Relaxed structures from a DFT study of atomic O adsorbed on fluorinated β-Ga2O3(010), with 2.9 terminal F and 8.7 bridging F per nm²

They can include metastable forms and reference structures, such as a clean host or a free molecule. Learned potentials proposed many of the starting structures, and made any amorphous part.

A slab (F32Ga48O57), relaxed in r2SCAN+rVV10 with the first 48 atoms held:
137
Lattice="11.595 0 0 -2.9132 11.8541 0 0 0 27" pbc="T T F"
F 0.421 1.846 5.002
F 6.207 1.847 5.006
F 2.45 10.017 5.001
F 8.243 10.016 5
F 1.438 5.93 5.186
F 7.235 5.929 5.186
F 4.337 5.929 5.371
F 10.134 5.93 5.371
Ga 0.072 5.023 6.224
Ga 5.868 5.022 6.224
Ga 2.802 6.839 6.224
Ga 8.6 6.838 6.224
F 1.545 0.019 6.572
F 7.342 0.02 6.572
Ga 1.179 1.976 6.566
Ga 6.975 1.976 6.567
O 1.456 3.825 6.609
F 4.438 3.794 6.647
O 7.253 3.825 6.608
F 10.237 3.793 6.646
O 1.418 8.035 6.608
O 7.216 8.034 6.609
F -1.565 8.067 6.646
F 4.232 8.066 6.645
Ga 1.692 9.885 6.566
Ga 7.489 9.884 6.566
F 1.327 11.842 6.574
F 7.125 11.844 6.573
O 0.003 5.939 7.832
O 2.871 5.923 7.832
O 5.801 5.938 7.832
O 8.669 5.922 7.832
O 2.711 2.022 7.922
O 8.508 2.022 7.923
Ga 2.882 4.02 7.894
Ga 8.68 4.019 7.893
Ga -0.009 7.841 7.893
Ga 5.79 7.84 7.894
O 0.161 9.838 7.921
O 5.959 9.839 7.92
Ga 4.268 1.071 8.055
Ga 10.066 1.071 8.054
O 0.104 1.823 8.086
O 5.9 1.823 8.087
O 2.77 10.037 8.085
O 8.567 10.038 8.085
Ga -1.396 10.79 8.053
Ga 4.402 10.79 8.053
Ga -0.04 4.848 9.325
Ga 5.762 4.843 9.32
Ga 2.914 7.013 9.318
Ga 8.707 7.024 9.309
O 4.154 3.967 9.374
O 9.949 3.963 9.396
O -1.277 7.893 9.371
O 4.513 7.901 9.368
O 1.53 3.839 9.472
O 7.338 3.844 9.478
O 1.338 8.006 9.462
O 7.132 8.019 9.457
O 4.261 0.052 9.581
O 10.061 0.084 9.613
Ga 1.322 1.854 9.571
Ga 7.141 1.866 9.56
Ga 1.532 9.996 9.557
Ga 7.329 10.017 9.556
O -1.395 11.796 9.592
O 4.41 11.813 9.58
O 5.861 5.882 10.848
O 2.808 5.984 10.848
O 8.61 6.01 10.848
Ga 2.977 4.076 10.891
Ga 8.783 4.096 10.928
O 0.063 5.859 10.871
Ga -0.092 7.776 10.885
Ga 5.689 7.793 10.882
O 5.924 1.981 11.048
O 2.783 2.077 10.98
O 0.104 9.767 10.981
O 5.889 9.787 10.965
Ga 4.339 1.059 11.125
O 0.161 1.955 11.111
O 8.569 2.099 11.069
O 2.722 9.888 11.058
O 8.515 9.872 11.059
Ga -1.477 10.754 11.125
Ga 4.317 10.779 11.116
Ga 10.14 1.086 11.186
O 4.213 4.147 12.365
Ga 0.051 4.85 12.41
Ga 5.84 4.91 12.401
Ga 2.83 6.967 12.396
Ga 8.627 7.054 12.356
O 4.449 7.743 12.357
O -1.319 7.764 12.359
Ga 7.103 1.942 12.542
O 1.614 3.907 12.524
O 7.411 3.965 12.519
O 9.972 4.204 12.454
O 1.284 7.929 12.518
O 7.045 7.961 12.498
Ga 7.236 9.926 12.536
O 7.299 0.034 12.577
Ga 1.48 1.883 12.554
Ga 1.483 9.924 12.556
O -1.412 11.819 12.629
O 1.435 11.829 12.615
O 7.287 11.816 12.66
F 5.503 2.209 13.748
O 2.869 2.088 13.838
F 8.817 9.703 13.78
F 3.036 9.758 13.78
O 5.808 9.764 13.82
F 0.101 2.025 13.91
Ga 3.145 3.935 13.886
F 0.107 5.93 13.903
F 2.788 5.909 13.885
F 5.875 5.971 13.893
F 8.55 6.054 13.869
Ga -0.238 7.869 13.881
Ga 5.504 7.926 13.885
O 0.088 9.709 13.863
O 9.287 2.204 14.013
Ga 8.812 4.093 13.96
Ga 4.25 0.893 14.226
Ga -1.288 10.874 14.22
Ga 4.476 11.023 14.21
Ga 10.335 0.718 14.344
O 7.841 2.087 14.283
F 5.867 0.05 15.045
F -2.731 11.715 15.221
F 0.055 11.819 15.28
F 5.949 11.796 15.275
F -1.025 7.788 15.436
F 4.742 7.803 15.446
F 3.83 4.087 15.479
F 9.078 4.33 15.654
